Relaxed structures from a DFT study of the reaction Cl* + H* → HCl(g) (recombinative desorption) at neighbouring atoms of two dimers in one row (Si-Cl and Si-H) on otherwise H-covered Si(001)-2×1, strained by +1.5% in its plane

They can include metastable forms and reference structures, such as a clean host or a free molecule. Learned potentials proposed many of the starting structures, and made any amorphous part.

A slab (ClH47Si112), relaxed in r2SCAN+rVV10 with the first 64 atoms held:
160
Lattice="15.6054 0 0 0 15.6054 0 0 0 25" pbc="T T F"
H 1.951 0.807 6
H 5.852 0.807 6
H 9.753 0.807 6
H 13.655 0.807 6
H 1.951 3.094 6
H 5.852 3.094 6
H 9.753 3.094 6
H 13.655 3.094 6
H 1.951 4.708 6
H 5.852 4.708 6
H 9.753 4.708 6
H 13.655 4.708 6
H 1.951 6.996 6
H 5.852 6.996 6
H 9.753 6.996 6
H 13.655 6.996 6
H 1.951 8.61 6
H 5.852 8.61 6
H 9.753 8.61 6
H 13.655 8.61 6
H 1.951 10.897 6
H 5.852 10.897 6
H 9.753 10.897 6
H 13.655 10.897 6
H 1.951 12.511 6
H 5.852 12.511 6
H 9.753 12.511 6
H 13.655 12.511 6
H 1.951 14.798 6
H 5.852 14.798 6
H 9.753 14.798 6
H 13.655 14.798 6
Si 1.951 1.951 6.955
Si 5.852 1.951 6.955
Si 9.753 1.951 6.955
Si 13.655 1.951 6.955
Si 1.951 5.852 6.955
Si 5.852 5.852 6.955
Si 9.753 5.852 6.955
Si 13.655 5.852 6.955
Si 1.951 9.753 6.955
Si 5.852 9.753 6.955
Si 9.753 9.753 6.955
Si 13.655 9.753 6.955
Si 1.951 13.655 6.955
Si 5.852 13.655 6.955
Si 9.753 13.655 6.955
Si 13.655 13.655 6.955
Si 0 1.951 8.3
Si 3.901 1.951 8.3
Si 7.803 1.951 8.3
Si 11.704 1.951 8.3
Si 0 5.852 8.3
Si 3.901 5.852 8.3
Si 7.803 5.852 8.3
Si 11.704 5.852 8.3
Si 0 9.753 8.3
Si 3.901 9.753 8.3
Si 7.803 9.753 8.3
Si 11.704 9.753 8.3
Si 0 13.655 8.3
Si 3.901 13.655 8.3
Si 7.803 13.655 8.3
Si 11.704 13.655 8.3
Si 3.935 0 9.643
Si 7.77 0 9.643
Si 11.737 0 9.643
Si 15.572 0 9.643
Si 3.933 3.901 9.641
Si 7.769 3.902 9.642
Si 11.737 3.902 9.643
Si 15.572 3.901 9.642
Si 3.933 7.803 9.642
Si 7.769 7.803 9.642
Si 11.739 7.803 9.641
Si 15.573 7.803 9.642
Si 3.933 11.704 9.641
Si 7.769 11.704 9.643
Si 11.737 11.704 9.643
Si 15.572 11.704 9.642
Si 1.951 0 10.897
Si 9.753 0 10.897
Si 1.951 3.901 10.897
Si 9.753 3.902 10.897
Si 1.951 7.803 10.897
Si 9.755 7.803 10.893
Si 1.95 11.704 10.897
Si 9.753 11.704 10.897
Si 5.852 0 11.075
Si 13.655 0 11.074
Si 5.85 3.9 11.072
Si 13.655 3.901 11.074
Si 5.851 7.803 11.072
Si 13.656 7.803 11.075
Si 5.85 11.706 11.072
Si 13.655 11.704 11.074
Si 1.951 1.951 12.194
Si 9.753 1.951 12.195
Si 1.952 5.852 12.194
Si 9.758 5.855 12.193
Si 1.952 9.753 12.194
Si 9.758 9.75 12.193
Si 1.951 13.655 12.194
Si 9.753 13.654 12.195
Si 5.852 1.951 12.465
Si 13.655 1.951 12.465
Si 5.846 5.851 12.46
Si 13.658 5.851 12.464
Si 5.846 9.755 12.46
Si 13.658 9.754 12.464
Si 5.852 13.654 12.465
Si 13.655 13.655 12.465
Si 0.12 1.951 13.682
Si 3.782 1.951 13.682
Si 7.922 1.952 13.683
Si 11.584 1.951 13.683
Si 7.916 5.843 13.671
Si 0.122 5.852 13.683
Si 3.781 5.852 13.684
Si 11.59 5.851 13.683
Si 0.121 9.753 13.682
Si 3.781 9.753 13.684
Si 7.916 9.763 13.672
Si 11.589 9.754 13.683
Si 0.12 13.655 13.682
Si 3.782 13.655 13.682
Si 7.922 13.653 13.683
Si 11.584 13.654 13.682
Si 8.547 7.803 14.845
Si 0.743 0 14.879
Si 3.158 0 14.879
Si 8.545 0 14.88
Si 10.96 0 14.88
Si 0.744 3.901 14.88
Si 3.159 3.901 14.881
Si 8.547 3.903 14.883
Si 10.962 3.902 14.881
Si 0.746 7.803 14.88
Si 3.161 7.803 14.883
Si 10.967 7.803 14.877
Si 0.744 11.704 14.88
Si 3.159 11.704 14.881
Si 8.546 11.703 14.883
Si 10.961 11.703 14.881
H 0.229 0 16.281
H 3.672 0.001 16.282
H 8.032 -0.001 16.282
H 11.474 0 16.282
H 0.228 3.901 16.281
H 3.673 3.901 16.283
H 8.028 3.909 16.282
H 11.476 3.903 16.283
H 0.23 7.802 16.281
H 3.675 7.803 16.285
H 11.439 7.803 16.292
H 0.229 11.703 16.282
H 3.674 11.705 16.282
H 8.028 11.697 16.282
H 11.476 11.703 16.283
Cl 7.804 7.802 16.794
